Relaxed structures from a DFT study of the reaction C2H5* + H* → C2H6(g) (recombinative desorption) at the two atoms of one dimer (In-C2H5 and P-H) on otherwise clean InP(001)-2×4 with mixed dimers

They can include metastable forms and reference structures, such as a clean host or a free molecule. Learned potentials proposed many of the starting structures, and made any amorphous part.

A slab (C2H30In50P50), relaxed in r2SCAN+rVV10 with the first 56 atoms held:
132
Lattice="16.6476 0 0 0 16.6476 0 0 0 27.5" pbc="T T F"
H 0.994 0 6
H 3.168 0 6
H 7.33 0 6
H 9.317 0 6
H 11.492 0 6
H 15.654 0 6
H 3.168 4.162 6
H 5.155 4.162 6
H 7.33 4.162 6
H 11.492 4.162 6
H 13.479 4.162 6
H 15.654 4.162 6
H 0.994 8.324 6
H 3.168 8.324 6
H 7.33 8.324 6
H 9.317 8.324 6
H 11.492 8.324 6
H 15.654 8.324 6
H 3.168 12.486 6
H 5.155 12.486 6
H 7.33 12.486 6
H 11.492 12.486 6
H 13.479 12.486 6
H 15.654 12.486 6
P 2.081 0 6.929
P 6.243 0 6.929
P 10.405 0 6.929
P 14.567 0 6.929
P 2.081 4.162 6.929
P 6.243 4.162 6.929
P 10.405 4.162 6.929
P 14.567 4.162 6.929
P 2.081 8.324 6.929
P 6.243 8.324 6.929
P 10.405 8.324 6.929
P 14.567 8.324 6.929
P 2.081 12.486 6.929
P 6.243 12.486 6.929
P 10.405 12.486 6.929
P 14.567 12.486 6.929
In 2.081 2.081 8.4
In 6.243 2.081 8.4
In 10.405 2.081 8.4
In 14.567 2.081 8.4
In 2.081 6.243 8.4
In 6.243 6.243 8.4
In 10.405 6.243 8.4
In 14.567 6.243 8.4
In 2.081 10.405 8.4
In 6.243 10.405 8.4
In 10.405 10.405 8.4
In 14.567 10.405 8.4
In 2.081 14.567 8.4
In 6.243 14.567 8.4
In 10.405 14.567 8.4
In 14.567 14.567 8.4
P 4.173 2.076 9.848
P 12.514 2.072 9.848
P 8.342 6.197 9.83
P 8.342 14.519 9.832
P 0.023 2.122 9.93
P 8.343 2.141 9.865
P 0.023 6.203 9.947
P 4.172 6.248 9.852
P 12.515 6.253 9.853
P 0.023 10.43 9.928
P 4.173 10.386 9.855
P 12.515 10.383 9.855
P 8.343 10.465 9.868
P 0.023 14.535 9.943
P 4.171 14.58 9.858
P 12.516 14.586 9.859
In 8.376 8.312 11.243
In 8.376 16.637 11.239
In 4.221 0.014 11.303
In 12.64 0.018 11.31
In 4.204 4.157 11.331
In 12.515 4.157 11.323
In 4.224 8.314 11.309
In 12.637 8.316 11.314
In 4.216 12.479 11.318
In 12.5 12.48 11.309
In 0.049 0.014 11.417
In 8.41 4.195 11.389
In 0.05 8.325 11.426
In 8.41 12.517 11.39
In 0.091 4.152 11.522
In 0.091 12.471 11.482
P 6.321 8.226 12.709
P 10.483 8.23 12.657
P 6.316 16.582 12.711
P 10.488 16.59 12.659
P 6.315 4.223 12.826
P 6.315 12.551 12.828
P 2.179 0.062 12.931
P 10.457 4.226 12.868
P 2.183 8.315 12.938
P 14.566 12.443 12.932
P 10.454 12.554 12.873
P 14.627 0.061 12.991
P 2.219 4.134 13.015
P 14.549 4.129 12.954
P 14.623 8.315 12.996
P 2.2 12.447 12.994
In 3.223 14.607 13.947
In 13.562 14.586 13.942
In 3.342 6.248 14.037
In 13.449 6.226 14.03
In 3.347 10.349 14.047
In 3.435 2.071 14.113
In 13.346 2.088 14.116
In 6.287 10.34 14.111
In 10.487 10.318 14.104
In 13.434 10.366 14.052
In 6.459 2.039 14.162
In 10.317 2.019 14.157
In 6.039 14.606 14.449
In 10.747 14.643 14.437
In 6.242 6.278 14.477
In 10.554 6.314 14.467
P 8.388 9.738 15.529
In 8.386 15.801 15.472
P 8.39 1.687 15.816
In 8.398 7.088 16.144
H 8.406 10.545 16.694
C 8.405 6.915 18.324
H 7.591 4.892 18.398
H 9.344 4.948 18.404
H 7.51 7.419 18.695
H 9.269 7.472 18.692
C 8.449 5.457 18.769
H 8.449 5.367 19.861
